Relaxed point defects in Ru3AlTi3BiNa (I-4m2)

Each is one defect in a periodic cell, named by the atoms that it adds and removes. Nearby atoms may have rearranged, and its site needn't be the most stable one. Unless it was free, the lattice is the bulk crystal's, which may come from another functional.

One interstitial He atom (Al8Bi8HeNa8Ru24Ti24), relaxed in r2SCAN with the lattice free:
73
Lattice="-8.6799 -0.0023 -0.0112 -8.6822 -8.682 -0.0215 -19.5116 -15.174 17.3667" pbc="T T T"
Ru -8.676 -4.347 -0.013
Ru -4.335 -0.006 -0.002
Ti -15.173 -8.691 1.367
Ti -10.866 -8.688 1.376
Ti -10.833 -4.35 1.377
Ti -6.523 -4.348 1.382
Al -13.017 -6.537 1.453
Al -8.68 -6.505 1.455
Al -8.678 -2.191 1.458
Al -4.338 -2.16 1.467
Ru -17.364 -8.692 2.935
Ru -13.019 -4.352 2.946
Ru -19.531 -10.864 3.041
Ru -15.192 -10.864 3.045
Ru -15.191 -6.52 3.049
Ru -13.022 -8.692 3.1
Ru -10.85 -6.52 3.065
Ru -8.68 -4.35 3.101
Ti -13.024 -10.946 4.388
Ti -17.361 -10.797 4.382
Ti -15.298 -8.694 4.421
Ti -10.751 -8.697 4.439
Ti -8.675 -6.586 4.398
Ti -13.026 -6.442 4.396
Ti -6.424 -4.353 4.44
Ti -10.932 -4.346 4.43
Bi -13.045 -8.703 6.213
Bi -17.349 -13.028 6.277
Bi -21.712 -13.032 6.584
Bi -17.342 -8.702 6.592
Na -10.833 -6.476 7.227
Na -19.521 -10.894 7.365
Na -15.188 -10.862 7.37
Na -15.188 -6.525 7.402
He -11.235 -8.285 8.657
Na -25.981 -17.359 9.907
Na -21.671 -13.009 9.889
Na -17.331 -13.009 9.92
Na -21.719 -17.365 10.069
Bi -23.844 -15.167 10.687
Bi -19.493 -10.856 10.7
Bi -15.166 -10.848 11.017
Bi -19.491 -15.151 11.078
Ti -28.177 -17.448 12.843
Ti -30.287 -19.524 12.885
Ti -26.08 -19.519 12.888
Ti -23.848 -17.264 12.863
Ti -25.929 -15.175 12.894
Ti -21.752 -15.17 12.898
Ti -23.84 -13.093 12.866
Ti -19.5 -12.899 12.872
Ru -23.844 -19.517 14.192
Ru -26.013 -17.348 14.229
Ru -21.674 -17.346 14.229
Ru -19.503 -15.175 14.194
Ru -21.674 -13.005 14.245
Ru -17.33 -13.004 14.248
Ru -28.184 -19.514 14.336
Ru -23.843 -15.176 14.347
Al -30.37 -19.518 15.828
Al -26.003 -19.518 15.833
Al -26.031 -15.179 15.837
Al -21.658 -15.179 15.842
Ti -32.527 -21.676 15.901
Ti -28.186 -21.705 15.905
Ti -23.845 -17.363 15.916
Ti -28.186 -17.331 15.905
Ru -34.698 -21.693 17.316
Ru -30.359 -21.692 17.324
Ru -23.848 -19.52 17.307
Ru -30.357 -17.351 17.326
Ru -26.017 -17.35 17.331
Ru -19.507 -15.178 17.315
